Relaxed structures: P213 PdGa(100) on Ccce AuSn4(001)

5 cells of PdGa(100) on 3 of AuSn4(001), with [011] along [1-10]; the film is strained by +0.4% and −3.6% in the plane and +1.9% along its normal. The learned potential PET-MAD placed the film on the substrate, for up to three pairs of terminations. DFT then relaxed up to 6 Å on each side of the interface, with the rest of the substrate held and the rest of the film rigid, and the same atoms of each slab alone.

The interface (12 Au, 50 Ga, 50 Pd and 48 Sn atoms), relaxed in r2SCAN+rVV10:
160
Lattice="-3.2663 5.9015 0 -16.3315 -5.9015 0 0 0 38.4" pbc="T T F"
Sn -18.333 -1.388 6.989
Sn -11.8 -1.388 6.989
Sn -5.267 -1.388 6.989
Sn -14.314 1.385 6.981
Sn -7.781 1.385 6.981
Sn -1.249 1.385 6.981
Au -16.327 0.008 8.202
Au -9.794 0.008 8.202
Au -3.262 0.008 8.202
Sn -15.309 -4.345 8.897
Sn -14.082 -1.548 8.896
Sn -7.549 -1.548 8.896
Sn -12.042 1.556 8.897
Sn -5.51 1.556 8.897
Sn -4.283 4.354 8.896
Sn -17.505 -1.573 10.157
Sn -10.972 -1.573 10.157
Sn -4.44 -1.573 10.157
Sn -15.156 1.577 10.165
Sn -8.623 1.577 10.165
Sn -2.091 1.577 10.165
Au -13.065 0.001 11.18
Au -6.533 0.001 11.18
Au 0 0.001 11.18
Sn -14.134 -4.356 12.248
Sn -15.263 -1.545 12.248
Sn -8.73 -1.545 12.248
Sn -10.867 1.545 12.248
Sn -4.335 1.545 12.248
Sn -5.464 4.356 12.248
Sn -18.529 -1.545 13.345
Sn -11.997 -1.545 13.345
Sn -5.464 -1.545 13.345
Sn -14.134 1.545 13.345
Sn -7.601 1.545 13.345
Sn -1.068 1.545 13.345
Au -3.293 0.008 14.328
Au -16.292 -0.038 14.456
Au -9.793 -0.033 14.46
Sn -15.164 -4.313 15.328
Sn -4.628 4.13 15.325
Sn -7.6 -1.579 15.396
Sn -14.126 -1.563 15.458
Sn -5.509 1.299 15.491
Sn -11.966 1.48 15.491
Sn -17.45 -1.77 16.532
Sn -10.956 -1.715 16.574
Sn -2.191 1.295 16.55
Sn -15.215 1.32 16.771
Sn -8.775 1.445 16.787
Au -3.257 5.712 17.175
Au -13.088 -0.183 17.708
Au -6.746 -0.197 17.807
Sn -7.632 3.906 18.127
Sn -14.385 -4.535 18.335
Sn -8.467 -2.362 18.253
Sn -4.391 1.049 18.445
Sn -15.385 -1.685 18.769
Sn -10.644 0.444 18.92
Sn -4.613 4.134 18.933
Ga -7.675 0.654 20.305
Pd -13.834 -0.299 20.498
Ga -18.209 -1.683 20.648
Pd -9.32 -1.415 20.591
Ga -12.412 1.865 20.617
Pd -3.485 2.15 20.649
Ga -13.565 -2.932 20.69
Ga -3.254 -0.537 20.681
Pd -8.013 3.19 20.661
Pd -15.187 -5.059 20.755
Ga -7.026 -2.162 21.465
Ga -11.606 -1.042 21.547
Ga -16.092 0.227 21.496
Pd -10.027 1.198 21.543
Ga -1.176 1.401 21.463
Pd -11.353 -3.555 21.648
Pd -15.926 -2.339 21.551
Pd -5.504 -0.005 21.64
Ga -5.78 2.512 21.606
Pd -4.209 4.766 21.633
Pd -8.032 -0.382 23.001
Pd -12.603 0.775 23.007
Pd -13.916 -3.919 23.09
Ga -9.579 -2.44 23.089
Ga -14.166 -1.265 23.071
Ga -18.765 -0.097 23.144
Ga -3.722 1.089 23.11
Ga -8.3 2.237 23.102
Pd -2.163 3.157 23.055
Pd -6.752 4.34 23.099
Ga -16.25 -3.296 24.013
Ga -5.826 -0.947 24.039
Ga -10.353 0.235 23.991
Ga -14.926 1.426 24.048
Ga -4.491 3.781 24.046
Pd -11.948 -1.935 24.103
Pd -16.516 -0.751 24.066
Pd -1.509 0.428 24.103
Pd -6.074 1.603 24.111
Pd -10.647 2.77 24.079
Pd -15.253 -5.071 25.531
Pd -9.378 -1.538 25.524
Pd -13.951 -0.361 25.515
Pd -3.494 2.003 25.538
Pd -8.079 3.181 25.526
Ga -13.721 -3.007 25.582
Ga -18.288 -1.828 25.569
Ga -3.276 -0.651 25.587
Ga -7.852 0.521 25.558
Ga -12.416 1.703 25.561
Ga -7.058 -2.216 26.507
Ga -11.631 -1.036 26.507
Ga -16.204 0.144 26.507
Ga -1.179 1.325 26.507
Ga -5.752 2.505 26.507
Pd -11.386 -3.563 26.581
Pd -15.959 -2.383 26.581
Pd -5.506 -0.022 26.581
Pd -10.079 1.158 26.581
Pd -4.2 4.699 26.581
Pd -13.939 -3.933 27.99
Ga -9.59 -2.471 28.04
Ga -14.163 -1.291 28.04
Pd -8.06 -0.392 27.99
Ga -18.736 -0.111 28.04
Pd -12.633 0.788 27.99
Ga -3.711 1.069 28.04
Ga -8.284 2.25 28.04
Pd -2.181 3.149 27.99
Pd -6.753 4.329 27.99
Ga -16.252 -3.286 28.993
Pd -11.927 -1.899 28.97
Ga -5.8 -0.925 28.993
Pd -16.5 -0.719 28.97
Ga -10.372 0.255 28.993
Pd -1.475 0.461 28.97
Ga -14.945 1.436 28.993
Pd -6.047 1.641 28.97
Pd -10.62 2.822 28.97
Ga -4.493 3.796 28.993
Pd -15.233 -5.092 30.466
Pd -9.354 -1.552 30.466
Pd -13.926 -0.371 30.466
Pd -3.474 1.989 30.466
Pd -8.047 3.17 30.466
Ga -13.749 -2.982 30.602
Ga -18.321 -1.802 30.602
Ga -3.296 -0.622 30.602
Ga -7.869 0.559 30.602
Ga -12.442 1.739 30.602
Pd -11.428 -3.47 31.367
Pd -16.001 -2.289 31.367
Ga -7.017 -2.047 31.438
Ga -11.59 -0.867 31.438
Pd -5.549 0.071 31.367
Ga -16.162 0.313 31.438
Pd -10.122 1.252 31.367
Ga -1.137 1.493 31.438
Ga -5.71 2.674 31.438
Pd -4.243 4.792 31.367

The strained slab of P213 PdGa(100) alone (50 Ga and 50 Pd atoms), relaxed in r2SCAN+rVV10:
100
Lattice="-3.2663 5.9015 0 -16.3315 -5.9015 0 0 0 24" pbc="T T F"
Pd -15.13 -5.074 6.68
Ga -13.642 -2.894 6.669
Ga -18.215 -1.714 6.669
Pd -9.251 -1.534 6.68
Ga -3.19 -0.534 6.669
Pd -13.823 -0.353 6.68
Ga -7.763 0.647 6.669
Ga -12.335 1.827 6.669
Pd -3.372 2.007 6.68
Pd -7.944 3.188 6.68
Ga -6.966 -2.196 7.433
Ga -11.539 -1.016 7.434
Ga -16.111 0.165 7.433
Ga -1.086 1.345 7.433
Ga -5.659 2.525 7.434
Pd -11.365 -3.569 7.563
Pd -15.938 -2.389 7.563
Pd -5.486 -0.028 7.563
Pd -10.058 1.152 7.563
Pd -4.179 4.693 7.563
Pd -13.897 -3.958 9.051
Ga -9.595 -2.483 9.075
Ga -14.168 -1.303 9.075
Pd -8.018 -0.417 9.051
Ga -18.741 -0.123 9.075
Pd -12.591 0.764 9.052
Ga -3.716 1.058 9.075
Ga -8.289 2.238 9.075
Pd -2.139 3.124 9.051
Pd -6.711 4.305 9.051
Ga -16.227 -3.322 9.984
Pd -11.937 -1.951 10.041
Ga -5.775 -0.962 9.984
Pd -16.51 -0.771 10.041
Ga -10.348 0.218 9.985
Pd -1.485 0.41 10.041
Ga -14.921 1.399 9.985
Pd -6.058 1.59 10.041
Pd -10.631 2.77 10.041
Ga -4.469 3.759 9.984
Pd -15.245 -5.1 11.491
Ga -13.707 -3.032 11.532
Ga -18.28 -1.852 11.532
Pd -9.365 -1.559 11.491
Ga -3.255 -0.671 11.532
Pd -13.938 -0.379 11.491
Ga -7.827 0.509 11.532
Ga -12.4 1.689 11.532
Pd -3.486 1.982 11.491
Pd -8.059 3.162 11.491
Pd -11.374 -3.583 12.536
Pd -15.947 -2.402 12.536
Ga -7.047 -2.235 12.463
Ga -11.619 -1.055 12.463
Pd -5.495 -0.042 12.536
Ga -16.192 0.125 12.463
Pd -10.068 1.139 12.536
Ga -1.167 1.306 12.463
Ga -5.74 2.486 12.463
Pd -4.189 4.68 12.536
Pd -13.928 -3.952 13.945
Pd -8.048 -0.411 13.945
Pd -12.621 0.769 13.945
Pd -2.169 3.13 13.945
Pd -6.742 4.31 13.945
Ga -9.579 -2.491 13.995
Ga -14.152 -1.31 13.995
Ga -18.724 -0.13 13.995
Ga -3.699 1.05 13.995
Ga -8.272 2.231 13.995
Ga -16.24 -3.305 14.948
Pd -11.915 -1.919 14.925
Ga -5.788 -0.944 14.948
Pd -16.488 -0.738 14.925
Ga -10.361 0.236 14.948
Pd -1.463 0.442 14.925
Ga -14.934 1.416 14.948
Pd -6.036 1.622 14.925
Pd -10.609 2.803 14.925
Ga -4.482 3.777 14.948
Pd -15.221 -5.112 16.421
Pd -9.342 -1.571 16.421
Pd -13.915 -0.39 16.421
Pd -3.463 1.97 16.421
Pd -8.036 3.151 16.421
Ga -13.737 -3.001 16.558
Ga -18.31 -1.821 16.558
Ga -3.285 -0.641 16.558
Ga -7.858 0.539 16.558
Ga -12.431 1.72 16.558
Pd -11.417 -3.489 17.323
Pd -15.99 -2.308 17.323
Pd -5.538 0.052 17.323
Pd -10.11 1.233 17.323
Pd -4.231 4.773 17.323
Ga -7.005 -2.067 17.393
Ga -11.578 -0.886 17.393
Ga -16.151 0.294 17.393
Ga -1.126 1.474 17.393
Ga -5.699 2.655 17.393
